Relaxed surfaces of InCuBe2Te4 (I-42m)

Miller indices refer to the conventional cell with roughly a = 5.9 Å, c = 11.6 Å. A slab's termination, or an adsorbate's site, needn't be the most stable one. Unless it was free, the lattice is the bulk crystal's, which may come from another functional.

A (110) slab (6 Be, 3 Cu, 3 In and 12 Te atoms), relaxed in r2SCAN+rVV10 with the first 8 atoms held:
24
Lattice="7.2899 0 0 -2.515 6.8423 0 0 0 24.9098" pbc="T T F"
Te 5.936 0.945 11.342
Be 3.645 0 11.482
Be -1.258 3.421 11.482
Te 1.034 4.366 11.622
In 0 0 13.568
Te 2.628 0.881 13.568
Cu 2.387 3.421 13.568
Te 4.855 4.072 13.568
Te 5.971 0.921 7.09
Te 1.059 4.348 7.085
Be -0.968 3.148 7.847
Be 1.486 6.664 7.847
Cu 7.159 0.092 9.229
Te 2.411 0.645 9.447
In 2.393 3.417 9.36
Te 5.001 4.356 9.447
Te 0.993 4.394 15.499
Be 3.62 0.024 15.68
Be 6.001 3.436 15.68
Te 5.918 0.957 15.796
Cu -2.183 6.611 17.136
In 2.73 3.182 17.211
Te 2.584 0.558 17.821
Te 5.142 4.224 17.821

A (102) slab (10 Be, 5 Cu, 5 In and 20 Te atoms), relaxed in r2SCAN+rVV10:
40
Lattice="5.8999 0 0 0 16.7985 0 0 0 23.0991" pbc="T T F"
Te 1.413 14.37 6.949
Te 1.209 6.13 6.98
Te 1.695 2.268 7.378
Te 1.573 10.562 7.377
Cu 0.417 8.372 7.799
Be 0.29 4.163 7.937
Be 0.296 12.469 7.911
In 0.484 16.666 8.014
Cu 2.607 14.786 9.232
In 2.759 6.43 9.262
Te 4.188 12.651 9.251
Te 4.443 8.636 9.437
Be 2.866 10.544 9.403
Be 2.928 2.145 9.513
Te 4.387 4.11 9.478
Te 4.202 0.032 9.674
Te 1.314 2.084 11.418
Cu 5.872 4.255 11.55
Be 5.78 8.471 11.482
Te 1.464 10.39 11.53
In 5.742 12.654 11.55
Be 5.78 0.039 11.617
Te 1.464 14.918 11.569
Te 1.314 6.425 11.681
Te 4.202 8.478 13.425
Te 4.387 4.4 13.621
Be 2.928 6.365 13.587
Be 2.866 14.765 13.696
Te 4.443 16.673 13.662
In 2.759 2.08 13.837
Te 4.188 12.658 13.848
Cu 2.607 10.522 13.867
In 0.484 8.642 15.085
Be 0.29 4.347 15.162
Be 0.296 12.84 15.188
Cu 0.417 0.138 15.3
Te 1.695 6.242 15.721
Te 1.573 14.746 15.722
Te 1.209 2.38 16.119
Te 1.413 10.938 16.151

A (101) slab (12 Be, 6 Cu, 6 In and 24 Te atoms), relaxed in r2SCAN+rVV10 with the first 22 atoms held:
48
Lattice="7.2899 0 0 -2.515 10.7905 0 0 0 30.2124" pbc="T T F"
Te 6.256 2.179 11.957
Te 1.354 7.574 11.957
Cu 4.902 4.282 12.461
Cu 0 9.678 12.461
Te 2.435 3.87 12.964
Te 4.823 9.265 12.964
Be 6.16 0.5 13.783
Be 1.258 5.895 13.783
Te -1.034 5.188 14.425
Te 1.354 10.583 14.425
In 2.515 2.113 15.106
In 4.902 7.508 15.106
Te -0.113 1.554 15.787
Te 2.275 6.95 15.787
Be 6.16 3.726 16.429
Be 1.258 9.121 16.429
Te 3.869 3.235 17.248
Te -1.034 8.63 17.248
Cu 2.515 5.339 17.752
Cu -2.387 10.734 17.752
Te 0.048 4.926 18.255
Te 2.435 10.321 18.255
Te -0.281 8.146 7.498
Te 4.939 3.079 7.609
Cu 2.008 8.685 7.951
Te 1.335 3.99 9.036
Be 3.682 4.437 9.035
Be -1.1 9.82 8.958
Te 3.812 9.584 9.258
In 4.994 1.29 9.632
In 0.109 6.388 9.717
Te 2.397 0.547 10.499
Te 4.73 5.983 10.544
Be 1.227 2.701 11.128
Be 3.623 8.062 11.226
Be -1.128 6.929 19.005
Be 3.828 1.562 19.064
Te 1.479 0.981 19.667
Te 3.848 6.356 19.709
In 0.043 3.257 20.516
In 2.588 8.752 20.569
Te -0.156 8.108 20.968
Te 4.739 2.489 21.159
Be 3.47 4.502 21.165
Be -1.559 10.073 21.257
Cu 0.464 6.177 22.251
Te 1.64 4.137 22.676
Te 3.906 9.902 22.654

A (111) slab (12 Be, 6 Cu, 6 In and 24 Te atoms), relaxed in r2SCAN+rVV10 with the first 20 atoms held:
48
Lattice="8.3437 0 0 -4.1718 12.6633 0 0 0 25.7159" pbc="T T F"
Te -1.946 7.203 10.668
Te 1.946 7.203 10.668
Be 2.086 2.135 11.109
Be 6.258 2.135 11.109
Te 0 3.445 11.417
Te 4.172 3.352 11.682
In 0 11.289 12.094
Cu 4.172 11.289 12.094
Te 1.946 0.184 12.638
Te 6.398 0.184 12.638
Be -2.086 7.779 13.078
Be 2.086 7.779 13.078
Te 4.172 9.089 13.387
Te 0 8.997 13.652
In 0 4.27 14.063
Cu 4.172 4.27 14.063
Te 2.226 5.829 14.607
Te 6.118 5.829 14.607
Be 2.086 0.761 15.048
Be 6.258 0.761 15.048
In 4.172 12.614 7.052
Te 4.172 4.926 7.379
Te 0 4.964 7.436
Be 2.033 3.757 7.842
Be 6.311 3.757 7.842
Te 2.035 1.556 8.741
Te 6.309 1.556 8.741
Cu 4.172 0.299 8.772
Te 0 10.487 9.318
Te 4.172 10.592 9.504
Be -2.164 9.358 9.721
Be 2.164 9.358 9.721
Cu 0 5.596 9.941
In 4.172 5.636 10.066
Te 4.172 2.06 15.358
Te 0 1.959 15.639
Cu 0 10.038 16.025
In 4.172 10.011 16.067
Te -1.944 11.599 16.61
Te 1.944 11.599 16.61
Be -2.063 6.598 16.996
Be 2.063 6.598 16.996
Te 0 7.88 17.372
Cu 0 3.55 17.535
In 4.172 3.635 17.603
Te 4.172 7.756 17.67
Te 1.902 4.734 18.616
Te 6.442 4.734 18.616
